Relaxed structures from a DFT study of HBr adsorbed on 4H-SiC(0001), with one OH on each top Si atom

They can include metastable forms and reference structures, such as a clean host or a free molecule. Learned potentials proposed many of the starting structures, and made any amorphous part.

A slab (BrC48H25O12Si48), relaxed in r2SCAN+rVV10 with the first 36 atoms held:
134
Lattice="10.6518 0 0 -5.3259 9.2248 0 0 0 28" pbc="T T F"
H 0 0 5
H 5.326 0 5
H 2.663 1.538 5
H 7.989 1.538 5
H 0 3.075 5
H 5.326 3.075 5
H -2.663 4.613 5
H 2.663 4.613 5
H 0 6.15 5
H 5.326 6.15 5
H -2.663 7.688 5
H 2.663 7.688 5
C 0 0 6.098
C 5.326 0 6.098
C 2.663 1.537 6.098
C 7.989 1.537 6.098
C 0 3.075 6.098
C 5.326 3.075 6.098
C -2.663 4.612 6.098
C 2.663 4.612 6.098
C 0 6.15 6.098
C 5.326 6.15 6.098
C -2.663 7.687 6.098
C 2.663 7.687 6.098
Si 3.551 0 6.729
Si 8.877 0 6.729
Si 0.888 1.537 6.729
Si 6.213 1.537 6.729
Si -1.775 3.075 6.729
Si 3.551 3.075 6.729
Si 0.888 4.612 6.729
Si 6.213 4.612 6.729
Si -1.775 6.15 6.729
Si 3.551 6.15 6.729
Si -4.438 7.687 6.729
Si 0.888 7.687 6.729
C 3.551 0.001 8.617
C 8.877 0.001 8.617
C 0.888 1.536 8.617
C 6.214 1.536 8.617
C -1.775 3.076 8.617
C 3.551 3.076 8.617
C 0.888 4.611 8.617
C 6.214 4.611 8.617
C -1.775 6.151 8.617
C 3.551 6.151 8.617
C -4.438 7.686 8.617
C 0.888 7.686 8.617
Si 2.663 1.539 9.246
Si 7.989 1.539 9.246
Si 0 3.073 9.246
Si 5.326 3.073 9.246
Si -2.663 4.614 9.246
Si 2.663 4.614 9.246
Si 0 6.148 9.247
Si 5.326 6.148 9.246
Si -2.663 7.689 9.246
Si 2.663 7.689 9.246
Si -5.326 9.223 9.246
Si 0 9.223 9.246
C 2.663 1.542 11.129
C 7.989 1.542 11.129
C 0 3.071 11.13
C 5.326 3.07 11.129
C -2.662 4.617 11.13
C 2.663 4.617 11.129
C 0 6.145 11.13
C 5.326 6.145 11.129
C -2.662 7.692 11.129
C 2.663 7.692 11.13
C 0 9.22 11.129
C 5.326 9.22 11.129
Si 1.776 0.007 11.764
Si 7.101 0.006 11.764
Si 4.439 1.531 11.764
Si 9.765 1.531 11.764
Si 1.776 3.082 11.764
Si 7.101 3.081 11.764
Si -0.887 4.606 11.766
Si 4.439 4.606 11.764
Si -3.55 6.157 11.763
Si 1.776 6.156 11.765
Si -0.887 7.681 11.765
Si 4.439 7.681 11.764
C 1.781 0.017 13.656
C 7.107 0.017 13.656
C 4.444 1.52 13.655
C 9.77 1.52 13.656
C 1.782 3.092 13.654
C 7.107 3.091 13.655
C -0.882 4.595 13.66
C 4.444 4.595 13.655
C -3.545 6.168 13.653
C 1.781 6.166 13.656
C -0.882 7.67 13.657
C 4.444 7.67 13.656
Si 2.676 1.558 14.265
Si 8.001 1.557 14.265
Si 0.014 3.053 14.266
Si 5.338 3.055 14.266
Si -2.653 4.632 14.262
Si 2.676 4.632 14.265
Si 0.013 6.13 14.267
Si 5.338 6.13 14.263
Si -2.651 7.707 14.264
Si 2.675 7.707 14.265
Si -5.314 9.205 14.265
Si 0.013 9.205 14.265
O 2.778 1.635 15.913
O 8.11 1.63 15.911
O 0.134 2.977 15.912
O 5.44 2.98 15.913
O -2.575 4.721 15.913
O 2.781 4.707 15.913
O 0.124 6.059 15.916
O 5.446 6.053 15.912
O -2.548 7.783 15.913
O 2.779 7.784 15.914
O -5.21 9.129 15.914
O 0.116 9.13 15.914
H 1.981 2.011 16.32
H 7.315 1.986 16.338
H -0.646 2.598 16.348
H 4.642 2.612 16.325
H 1.982 5.069 16.327
H 7.275 5.115 16.296
H -0.672 5.71 16.345
H 4.652 5.68 16.326
H 1.98 8.149 16.325
H -3.345 8.152 16.324
H -0.683 8.765 16.325
H 4.64 8.769 16.325
Br -1.929 3.773 18.721
H -1.642 3.427 20.07
